Relaxed structures from a DFT study of these cases:
- rutile TiO2 with 4 Ta for Ti and 1 Ti vacancy in 12 formula units; lowest arrangement found, stress-free
- anatase TiO2 with 4 Ta for Ti and 1 Ti vacancy in 12 formula units; lowest arrangement found, stress-free
- α-PbO2-type TiO2 with 4 Ta for Ti and 1 Ti vacancy in 12 formula units; lowest arrangement found, stress-free

They can include metastable forms, forms that only their symmetry keeps from distorting, and reference structures, such as a clean host or a free molecule. Many lattices were held, and may come from another functional. Learned potentials proposed many of the starting structures, and made any amorphous part.

A crystal, started in the rutile structure (24 O, 4 Ta and 7 Ti atoms), loosely relaxed in PBEsol with the lattice free:
35
Lattice="4.6485 4.6483 -0.0055 4.6651 -4.665 -0.0002 0.0055 0.0051 -8.9726" pbc="T T T"
O 6.025 -3.265 -8.947
O 3.215 -1.416 -8.943
O 7.903 -1.388 -8.942
Ti 9.233 0.061 -8.932
O 6.06 1.428 -8.946
Ta 4.657 0.016 -8.732
O 5.644 -1.029 -7.571
O 3.606 1.011 -7.579
O 8.406 0.897 -7.411
O 5.537 3.766 -7.413
Ti 2.372 -2.297 -7.318
Ti 6.967 -2.336 -7.34
O 6.085 1.439 -5.998
Ti 4.69 4.599 -5.989
O 6.059 -3.248 -5.906
O 3.19 -1.456 -5.929
O 7.883 -1.424 -5.924
Ti 6.976 -2.329 -4.487
Ta 6.913 2.27 -4.52
O 8.371 0.889 -4.42
O 5.521 3.738 -4.437
O 5.659 -1.005 -4.26
O 3.63 1.024 -4.257
Ta 4.609 -0.031 -3.087
O 6.023 -3.271 -2.902
O 3.196 -1.429 -2.911
O 7.902 -1.394 -2.894
Ti 9.241 0.048 -2.924
O 6.04 1.416 -2.895
Ta 6.971 -2.335 -1.429
O 5.539 -0.918 -1.43
O 3.712 0.908 -1.429
O 8.387 0.891 -1.444
Ti 6.855 2.418 -1.372
O 5.531 3.747 -1.437

A crystal, started in the rutile structure (24 O, 4 Ta and 7 Ti atoms), loosely relaxed in PBEsol with the lattice free:
35
Lattice="4.6773 4.6775 0.0019 4.6604 -4.6606 -0.0003 -0.0015 -0.0022 -8.9697" pbc="T T T"
O 6.127 1.469 -8.952
Ti 0.068 -0.035 -8.909
O 3.261 3.249 -8.947
Ti 2.382 -2.324 -7.651
O 3.769 -3.761 -7.487
O 0.901 -0.893 -7.473
O 5.628 -1.048 -7.385
Ti 2.418 2.405 -7.37
O 3.608 0.971 -7.35
Ta 4.676 -0.018 -6.189
Ti 4.719 -4.529 -5.968
O 3.232 -1.431 -5.983
O 6.075 1.413 -5.998
O 6.053 -3.244 -5.938
O 7.907 -1.396 -5.935
O 5.56 -0.908 -4.52
O 3.727 0.929 -4.516
O 8.41 0.93 -4.499
Ti 2.41 2.353 -4.465
Ta 6.94 2.358 -4.512
O 5.57 3.768 -4.508
O 6.041 -3.259 -3.022
O 3.219 -1.43 -3.027
O 7.909 -1.39 -3.043
O 6.068 1.416 -3.031
Ti 4.64 -4.602 -2.914
Ta 4.643 -0.047 -2.926
O 5.657 -0.963 -1.655
O 3.692 1.006 -1.688
O 8.402 0.902 -1.516
O 5.54 3.761 -1.513
Ta 2.329 2.322 -1.424
Ti 6.946 2.282 -1.359
O 3.173 -1.484 -0.057
O 1.398 1.384 -0.019

A crystal, started in the rutile structure (24 O, 4 Ta and 7 Ti atoms), loosely relaxed in PBEsol with the lattice free:
35
Lattice="4.6601 4.6587 0.0051 4.6618 -4.6604 0 -0.005 -0.0049 -8.9634" pbc="T T T"
Ta 4.628 -0.024 -8.804
Ti 6.908 -2.396 -7.578
O 5.693 -0.961 -7.617
O 3.673 1.063 -7.636
O 8.385 0.873 -7.494
O 5.514 3.739 -7.5
Ti 6.911 2.219 -7.392
O 3.199 -1.441 -6.114
Ti 4.671 4.584 -6.088
O 6.049 -3.252 -6.036
O 7.906 -1.398 -5.98
O 6.116 1.467 -5.964
Ta 6.971 -2.329 -4.559
Ta 2.42 -2.207 -4.597
O 3.763 -3.711 -4.495
O 0.914 -0.864 -4.514
O 5.567 -1.022 -4.339
O 3.607 0.934 -4.327
Ta 4.717 0.069 -3.067
O 6.039 -3.246 -2.958
O 7.902 -1.381 -3.008
Ti 9.217 0.034 -2.999
O 6.084 1.464 -3.008
O 3.225 -1.399 -2.944
O 5.56 -0.9 -1.499
O 3.719 0.942 -1.501
O 8.391 0.903 -1.524
Ti 2.269 2.265 -1.514
O 5.538 3.759 -1.515
Ti 2.25 -2.208 -1.445
O 6.043 -3.242 -0.069
O 7.883 -1.395 -0.082
Ti 9.164 -0.043 -0.063
O 6.071 1.435 -0.06
O 3.214 -1.414 -0.044

A crystal, started in the rutile structure (24 O, 4 Ta and 7 Ti atoms), loosely relaxed in PBEsol with the lattice free:
35
Lattice="4.6577 4.6598 -0.0043 4.6627 -4.6647 0.0003 0.0039 0.0045 -8.9604" pbc="T T T"
Ti 4.748 -0.062 -8.93
O 3.212 3.192 -8.86
Ti 2.249 2.217 -7.571
O 5.538 -0.93 -7.483
O 3.744 0.863 -7.484
Ta 6.988 2.313 -7.547
O 3.721 -3.642 -7.304
O 1.025 -0.945 -7.326
Ta 4.619 4.593 -6.066
Ti 4.612 0.086 -5.969
O 6.05 1.401 -5.975
O 3.218 3.216 -5.956
O 3.254 -1.4 -5.939
O 1.42 1.417 -5.936
O 3.742 -3.732 -4.484
Ti 2.41 -2.303 -4.502
Ti 6.882 -2.261 -4.546
O 0.922 -0.91 -4.48
O 5.567 -0.909 -4.492
O 3.764 0.899 -4.488
O 6.064 1.407 -3.062
O 6.097 -3.227 -2.997
O 3.255 -1.409 -3.04
O 7.901 -1.422 -3.049
Ti 4.715 0.12 -3.029
Ta 0.049 0.019 -2.837
O 8.267 0.95 -1.66
Ti 2.4 -2.285 -1.602
O 5.619 3.601 -1.643
O 5.592 -0.895 -1.509
O 3.781 0.917 -1.521
Ta 2.44 2.393 -1.411
O 3.259 -1.422 -0.053
O 1.456 1.442 -0.035
O 6.06 1.38 -0.01

A crystal, started in the rutile structure (24 O, 4 Ta and 7 Ti atoms), relaxed in PBEsol with the lattice free:
35
Lattice="4.6653 4.6652 -0.0008 4.6592 -4.6591 -0.0001 0.0009 0.0007 -8.9824" pbc="T T T"
Ti 4.696 4.606 -8.958
Ti 6.945 2.273 -7.657
Ti 6.965 -2.341 -7.558
O 8.367 0.857 -7.504
O 5.502 3.722 -7.499
O 5.599 -1.076 -7.354
O 3.568 0.955 -7.342
Ta 4.596 -0.057 -6.186
O 5.975 -3.318 -5.957
O 3.176 -1.472 -5.985
O 7.859 -1.435 -5.972
Ti 9.239 0.021 -6.011
O 6.012 1.363 -5.997
Ta 6.937 -2.373 -4.494
O 5.503 -0.955 -4.506
O 3.686 0.862 -4.507
O 8.335 0.865 -4.509
Ta 6.882 2.315 -4.507
O 5.499 3.701 -4.511
O 5.975 -3.321 -3.051
O 3.173 -1.47 -3.028
O 7.864 -1.432 -3.038
O 6.009 1.365 -3.019
Ti 9.239 -0.002 -2.927
Ta 4.593 -0.057 -2.826
O 5.604 -1.072 -1.661
O 3.571 0.962 -1.672
O 8.359 0.862 -1.51
O 5.497 3.723 -1.509
Ti 6.945 -2.36 -1.428
Ti 6.94 2.267 -1.354
O 6.025 -3.291 -0.009
O 3.127 -1.523 -0.016
O 7.848 -1.464 -0.012
O 6.069 1.418 -0.013

A crystal, started in the rutile structure (Ta4Ti7O24), relaxed in r2SCAN+rVV10 with the lattice free:
{"group": "Pm", "cell": {"a": 6.575, "b": 8.997, "c": 6.582, "beta": 90.0}, "sites": [["O", "1a", 0.1939, 0, 0.0124], ["O", "1a", 0.3029, 0, 0.5123], ["O", "1a", 0.6933, 0, 0.5123], ["O", "1a", 0.8018, 0, 0.0124], ["O", "1b", 0.4985, 0.5, 0.827], ["O", "1b", 0.4985, 0.5, 0.1977], ["O", "1b", 0.9986, 0.5, 0.316], ["O", "1b", 0.9986, 0.5, 0.7083], ["O", "2c", 0.1908, 0.3333, 0.0122], ["O", "2c", 0.281, 0.3173, 0.5125], ["O", "2c", 0.4983, 0.1651, 0.8163], ["O", "2c", 0.4983, 0.1652, 0.2086], ["O", "2c", 0.7154, 0.3177, 0.5125], ["O", "2c", 0.8054, 0.3333, 0.0122], ["O", "2c", 0.9979, 0.1628, 0.3105], ["O", "2c", 0.9979, 0.1627, 0.7142], ["Ta", "1a", 0.4948, 0, 0.0125], ["Ta", "1a", 0.9984, 0, 0.5121], ["Ta", "2c", 0.4985, 0.1879, 0.5125], ["Ti", "1b", 0.0031, 0.5, 0.0112], ["Ti", "2c", 0.4994, 0.3509, 0.0123], ["Ti", "2c", 0.9949, 0.1719, 0.0119], ["Ti", "2c", 0.9983, 0.3413, 0.5116]]}

A crystal, started in the rutile structure (Ta4Ti7O24), relaxed in LDA with the lattice free:
{"group": "Pmmm", "cell": {"a": 6.541, "b": 6.542, "c": 8.909}, "sites": [["O", "2i", 0.1956, 0, 0], ["O", "2k", 0.305, 0.5, 0], ["O", "2n", 0, 0.3034, 0.5], ["O", "2p", 0.5, 0.1858, 0.5], ["O", "4u", 0, 0.2978, 0.1635], ["O", "4v", 0.5, 0.1961, 0.166], ["O", "4w", 0.1931, 0, 0.3335], ["O", "4x", 0.2819, 0.5, 0.318], ["Ta", "1b", 0.5, 0, 0], ["Ta", "1e", 0, 0.5, 0], ["Ta", "2t", 0.5, 0.5, 0.1879], ["Ti", "1c", 0, 0, 0.5], ["Ti", "2q", 0, 0, 0.172], ["Ti", "2r", 0, 0.5, 0.3415], ["Ti", "2s", 0.5, 0, 0.3506]]}

A crystal, started in the columbite structure (24 O, 4 Ta and 7 Ti atoms), loosely relaxed in PBEsol with the lattice free:
35
Lattice="4.6213 -0.0109 -4.9507 4.6164 5.5887 0.0076 4.6165 -5.582 4.9341" pbc="T T T"
Ta 6.925 3.68 -3.773
Ti 4.605 0.925 -3.63
O 5.638 -0.673 -2.87
O 5.851 2.131 -2.859
O 7.87 -2.199 -2.164
O 3.592 0.649 -2.083
O 8.028 0.768 -2.054
O 8 3.463 -2.058
Ti 4.598 -0.979 -1.262
Ti 11.746 1.88 -1.337
Ti 6.807 1.83 -1.154
O 10.615 -2.308 -0.404
O 5.88 -2.079 -0.405
O 1.08 0.602 -0.371
O 5.622 0.683 -0.404
O 10.429 0.821 -0.413
O 5.856 3.461 -0.426
O 8.048 -3.475 0.392
O 3.566 -0.684 0.404
O 12.821 -0.675 0.38
O 3.397 2.07 0.449
O 7.966 2.148 0.389
O 8.177 -0.618 0.547
Ta 9.286 0.893 1.031
Ta 6.967 -1.872 1.238
Ti 2.325 -1.835 1.327
Ta 4.598 0.795 1.453
O 5.73 -0.671 1.982
O 5.866 2.113 2.045
O 5.931 -3.522 2.077
O 10.316 -0.672 2.05
O 8.044 -2.123 2.898
O 8.277 0.687 2.901
Ti 9.278 -0.972 3.739
Ti 6.847 -3.788 3.788

A crystal, started in the columbite structure (24 O, 4 Ta and 7 Ti atoms), loosely relaxed in PBEsol with the lattice free:
35
Lattice="4.6067 -0.0107 -4.9557 4.6106 5.5803 0.0156 4.628 -5.5807 4.9635" pbc="T T T"
Ti 6.885 3.651 -3.758
Ti 4.582 0.963 -3.59
O 5.628 -0.655 -2.884
O 5.831 2.147 -2.84
O 7.881 -2.182 -2.145
O 3.584 0.663 -2.06
O 8.038 0.763 -2.08
O 7.969 3.471 -2.043
Ti 4.532 -0.959 -1.304
Ti 11.719 1.91 -1.31
Ti 6.854 1.829 -1.184
O 5.872 -2.074 -0.42
O 1.058 0.63 -0.368
O 5.643 0.712 -0.401
O 10.418 0.82 -0.421
O 5.873 3.452 -0.383
O 10.615 -2.266 -0.312
O 8.032 -3.466 0.407
O 3.569 -0.674 0.402
O 12.779 -0.681 0.434
O 3.39 2.089 0.437
O 7.98 2.141 0.411
O 8.169 -0.624 0.585
Ta 9.302 0.877 1.035
Ta 6.904 -1.867 1.206
Ti 2.357 -1.817 1.35
Ta 4.616 0.84 1.408
O 5.715 -0.651 1.982
O 5.916 -3.504 2.099
O 10.314 -0.669 2.091
O 5.878 2.13 2.069
O 8.002 -2.135 2.92
O 8.266 0.685 2.931
Ta 9.261 -0.947 3.791
Ti 6.839 -3.681 3.856

A crystal, started in the columbite structure (24 O, 4 Ta and 7 Ti atoms), loosely relaxed in PBEsol with the lattice free:
35
Lattice="4.6172 -0.0062 -4.9454 4.6274 5.5985 0.0164 4.6168 -5.5751 4.938" pbc="T T T"
Ti 6.75 3.719 -3.586
O 5.828 -0.785 -2.877
O 6.002 2.202 -2.777
O 8.03 -2.125 -2.069
O 8.239 0.671 -2.061
O 3.506 0.68 -1.967
O 8.002 3.488 -2.031
Ta 4.631 -0.79 -1.441
Ti 9.243 -0.932 -1.315
Ti 6.919 1.857 -1.311
Ti 11.58 1.823 -1.218
O 1.068 0.62 -0.504
O 5.818 -2.069 -0.436
O 10.448 -2.101 -0.393
O 5.686 0.689 -0.395
O 10.302 0.702 -0.385
O 5.908 3.461 -0.372
O 7.858 -3.36 0.304
O 12.681 -0.816 0.423
O 3.617 -0.69 0.417
O 8.197 -0.595 0.376
O 3.383 2.091 0.432
O 8.026 2.133 0.443
Ta 6.994 -1.881 1.119
Ti 2.45 -1.846 1.195
Ti 9.245 0.997 1.181
Ti 4.69 0.998 1.292
O 5.857 -3.432 2.055
O 5.672 -0.65 2.07
O 10.221 -0.651 2.061
O 5.899 2.109 2.074
O 7.964 -2.083 2.868
O 8.186 0.675 2.884
Ta 6.906 -3.713 3.78
Ta 9.205 -0.845 3.928

A crystal, started in the columbite structure (24 O, 4 Ta and 7 Ti atoms), loosely relaxed in PBEsol with the lattice free:
35
Lattice="4.61 -0.0125 -4.9471 4.611 5.5803 0.0148 4.6401 -5.5911 4.961" pbc="T T T"
Ta 4.66 0.843 -3.898
Ta 6.868 3.738 -3.708
O 5.675 -0.69 -2.893
O 5.894 2.081 -2.854
O 7.976 -2.112 -2.056
O 8.175 0.633 -2.057
O 3.627 0.677 -2.039
O 7.991 3.436 -2.049
Ti 4.664 -1.009 -1.24
Ti 9.155 -1.006 -1.246
Ti 11.444 1.843 -1.137
Ti 6.83 1.926 -1.116
O 5.85 -2.124 -0.424
O 10.468 -2.09 -0.392
O 5.683 0.606 -0.384
O 10.237 0.697 -0.402
O 1.17 0.831 -0.414
O 5.986 3.32 -0.308
O 7.973 -3.458 0.411
O 3.577 -0.679 0.389
O 8.172 -0.686 0.419
O 3.39 2.138 0.382
O 7.999 2.088 0.437
O 12.768 -0.638 0.573
Ti 2.312 -1.867 1.174
Ti 6.959 -1.862 1.341
Ta 4.597 0.934 1.291
Ta 9.18 0.836 1.418
O 5.861 -3.468 2.049
O 10.316 -0.642 1.999
O 5.635 -0.669 2.081
O 5.848 2.145 2.102
O 7.861 -2.193 2.809
O 8.021 0.783 2.889
Ti 7.09 -3.716 3.593

A crystal, started in the columbite structure (24 O, 4 Ta and 7 Ti atoms), loosely relaxed in PBEsol with the lattice free:
35
Lattice="4.6159 -0.0038 -4.9654 4.6081 5.5734 -0.003 4.6185 -5.5847 4.9636" pbc="T T T"
Ta 6.743 3.605 -3.701
O 5.805 -0.79 -2.865
O 5.957 2.121 -2.754
O 8 -2.139 -2.077
O 8.199 0.651 -2.059
O 7.986 3.435 -2.058
O 3.501 0.643 -1.948
Ta 4.63 -0.818 -1.406
Ti 9.205 -0.943 -1.323
Ti 6.892 1.803 -1.256
Ti 11.544 1.812 -1.221
O 1.115 0.643 -0.555
O 5.812 -2.088 -0.414
O 10.41 -2.136 -0.419
O 5.67 0.662 -0.368
O 10.271 0.667 -0.387
O 5.886 3.438 -0.394
O 7.851 -3.372 0.306
O 12.7 -0.813 0.441
O 3.596 -0.707 0.435
O 8.175 -0.629 0.383
O 3.327 2.071 0.421
O 7.99 2.107 0.433
Ta 6.992 -1.915 1.196
Ti 2.414 -1.849 1.217
Ti 9.22 0.981 1.189
Ti 4.628 0.98 1.296
O 5.866 -3.472 2.059
O 5.637 -0.672 2.084
O 10.199 -0.706 2.056
O 5.851 2.083 2.067
O 7.962 -2.097 2.894
O 8.16 0.653 2.887
Ti 6.953 -3.791 3.702
Ta 9.233 -0.814 3.935

A crystal, started in the columbite structure (24 O, 4 Ta and 7 Ti atoms), relaxed in PBEsol with the lattice free:
35
Lattice="4.6104 -0.0066 -4.9561 4.6195 5.5905 0.0158 4.6178 -5.5751 4.9556" pbc="T T T"
Ti 6.87 3.712 -3.805
Ti 4.604 0.967 -3.71
O 5.658 -0.674 -2.904
O 5.819 2.114 -2.876
O 7.864 -2.205 -2.168
O 3.587 0.649 -2.101
O 7.948 3.448 -2.071
O 8.013 0.768 -2.043
Ta 4.563 -0.95 -1.31
Ti 11.73 1.876 -1.311
Ti 6.778 1.867 -1.201
O 10.599 -2.267 -0.351
O 5.869 -2.079 -0.408
O 1.048 0.611 -0.389
O 5.605 0.693 -0.414
O 10.41 0.832 -0.41
O 5.85 3.455 -0.42
O 8.023 -3.449 0.387
O 3.542 -0.67 0.4
O 12.798 -0.69 0.403
O 3.375 2.062 0.43
O 7.957 2.133 0.398
O 8.146 -0.623 0.551
Ta 9.3 0.845 1.061
Ti 2.362 -1.907 1.31
Ta 6.941 -1.855 1.285
Ta 4.56 0.861 1.46
O 5.69 -0.64 1.953
O 5.908 -3.508 2.085
O 10.291 -0.682 2.061
O 5.847 2.135 2.075
O 8.004 -2.121 2.92
O 8.251 0.685 2.917
Ti 6.83 -3.692 3.835
Ti 9.26 -0.957 3.798

A crystal, started in the columbite structure (24 O, 4 Ta and 7 Ti atoms), loosely relaxed in r2SCAN+rVV10 with the lattice free:
35
Lattice="4.6048 -0.005 -4.9552 4.6118 5.5874 0.012 4.6075 -5.5731 4.9522" pbc="T T T"
Ti 6.857 3.711 -3.815
Ti 4.595 0.967 -3.711
O 5.651 -0.668 -2.895
O 5.807 2.119 -2.876
O 7.866 -2.205 -2.168
O 3.574 0.644 -2.099
O 7.938 3.443 -2.075
O 7.998 0.757 -2.043
Ta 4.554 -0.954 -1.306
Ti 11.718 1.871 -1.312
Ti 6.766 1.862 -1.203
O 10.571 -2.265 -0.358
O 5.853 -2.087 -0.405
O 1.051 0.608 -0.387
O 5.599 0.687 -0.408
O 10.399 0.814 -0.42
O 5.837 3.45 -0.418
O 8.012 -3.441 0.387
O 3.535 -0.663 0.402
O 12.776 -0.681 0.395
O 3.372 2.069 0.427
O 7.948 2.136 0.39
O 8.127 -0.619 0.529
Ta 9.287 0.843 1.044
Ti 2.361 -1.9 1.318
Ta 6.927 -1.839 1.281
Ta 4.549 0.867 1.464
O 5.684 -0.631 1.963
O 5.89 -3.499 2.076
O 10.276 -0.676 2.054
O 5.834 2.14 2.079
O 7.991 -2.128 2.91
O 8.232 0.676 2.901
Ti 6.814 -3.694 3.82
Ti 9.244 -0.96 3.788

A crystal, started in the columbite structure (24 O, 4 Ta and 7 Ti atoms), loosely relaxed in LDA with the lattice free:
35
Lattice="4.5742 -0.0054 -4.9154 4.5835 5.5409 0.0148 4.5829 -5.5272 4.9174" pbc="T T T"
Ti 6.812 3.675 -3.777
Ti 4.568 0.95 -3.686
O 5.615 -0.66 -2.881
O 5.773 2.099 -2.853
O 7.816 -2.177 -2.145
O 3.553 0.647 -2.08
O 7.879 3.411 -2.056
O 7.944 0.753 -2.012
Ta 4.526 -0.942 -1.294
Ti 11.643 1.866 -1.301
Ti 6.72 1.859 -1.19
O 10.509 -2.243 -0.354
O 5.825 -2.073 -0.406
O 1.041 0.604 -0.387
O 5.555 0.686 -0.403
O 10.337 0.815 -0.42
O 5.806 3.429 -0.407
O 7.963 -3.421 0.384
O 3.51 -0.657 0.4
O 12.7 -0.677 0.407
O 3.344 2.051 0.431
O 7.895 2.121 0.394
O 8.086 -0.625 0.532
Ta 9.227 0.835 1.044
Ti 2.343 -1.884 1.301
Ta 6.89 -1.847 1.277
Ta 4.524 0.856 1.459
O 5.643 -0.638 1.946
O 10.21 -0.68 2.05
O 5.866 -3.484 2.067
O 5.807 2.127 2.063
O 7.946 -2.112 2.904
O 8.192 0.671 2.889
Ti 6.786 -3.661 3.8
Ti 9.19 -0.941 3.764
